Relaxed surfaces of RbBa3O2 (P21/m)

Miller indices refer to the conventional cell with roughly a = 10.1 Å, b = 6.5 Å, c = 10.7 Å, beta = 114.2°. A slab's termination, or an adsorbate's site, needn't be the most stable one. Unless it was free, the lattice is the bulk crystal's, which may come from another functional.

A (100) slab (12 Ba, 8 O and 4 Rb atoms), relaxed in r2SCAN:
24
Lattice="6.5196 0 0 0 10.772 0 0 0 32.8877" pbc="T T F"
Rb 1.63 2.59 7.787
Ba 4.89 6.526 9.658
Ba 1.63 9.226 10.759
O 3.267 7.254 11.261
O 6.512 7.254 11.261
Ba 4.89 1.215 11.548
Ba 1.63 5.643 12.074
O 0.001 10.404 12.407
O 3.259 10.404 12.407
Ba 4.89 8.44 12.963
Ba 1.63 0.362 14.046
Rb 4.89 3.831 15.81
Rb 1.63 6.941 17.077
Ba 4.89 10.41 18.842
Ba 1.63 2.332 19.925
O 3.261 0.368 20.481
O 6.519 0.368 20.481
Ba 4.89 5.129 20.814
Ba 1.63 9.557 21.34
O 0.007 3.518 21.627
O 3.252 3.518 21.627
Ba 4.89 1.546 22.128
Ba 1.63 4.246 23.23
Rb 4.89 8.182 25.101

A (10-1) slab (12 Ba, 8 O and 4 Rb atoms), relaxed in r2SCAN:
24
Lattice="6.5196 0 0 0 11.3205 0 0 0 30.9612" pbc="T T F"
Ba 4.89 8.932 8.08
Ba 1.63 6.499 8.935
Rb 4.89 2.531 8.962
O 0.003 8.131 9.622
O 3.257 8.131 9.622
Ba 1.63 9.817 10.815
Ba 4.89 7.586 11.64
Rb 1.63 3.446 12.764
O 0 9.269 12.77
O 3.259 9.269 12.77
Ba 4.89 10.952 13.413
Ba 1.63 8.497 14.387
Ba 4.89 4.095 16.575
Ba 1.63 1.64 17.548
O 0 3.323 18.192
O 3.26 3.323 18.192
Rb 4.89 9.146 18.197
Ba 1.63 5.006 19.322
Ba 4.89 2.775 20.146
O 3.263 4.461 21.34
O 6.516 4.461 21.34
Ba 4.89 6.093 22.026
Rb 1.63 10.061 21.999
Ba 1.63 3.661 22.881

A (001) slab (12 Ba, 8 O and 4 Rb atoms), relaxed in r2SCAN:
24
Lattice="6.5196 0 0 0 10.0816 0 0 0 33.0282" pbc="T T F"
Rb 4.89 1.08 7.695
Ba 4.89 6.133 8.623
O 0 6.242 10.371
O 3.26 6.242 10.371
Ba 1.63 8.034 10.45
Ba 1.63 4.217 10.788
Ba 4.89 5.934 12.407
Ba 4.89 2.143 12.804
O 3.262 3.931 12.801
O 6.518 3.931 12.801
Ba 1.63 4.063 14.595
Rb 1.63 9.178 15.352
Rb 4.89 6.546 17.676
Ba 4.89 1.579 18.433
O 0.002 1.711 20.227
O 3.258 1.711 20.227
Ba 1.63 3.499 20.224
Ba 1.63 9.79 20.621
Ba 4.89 1.424 22.241
Ba 4.89 7.69 22.578
O 0 9.481 22.657
O 3.26 9.481 22.657
Ba 1.63 9.59 24.405
Rb 1.63 4.562 25.333
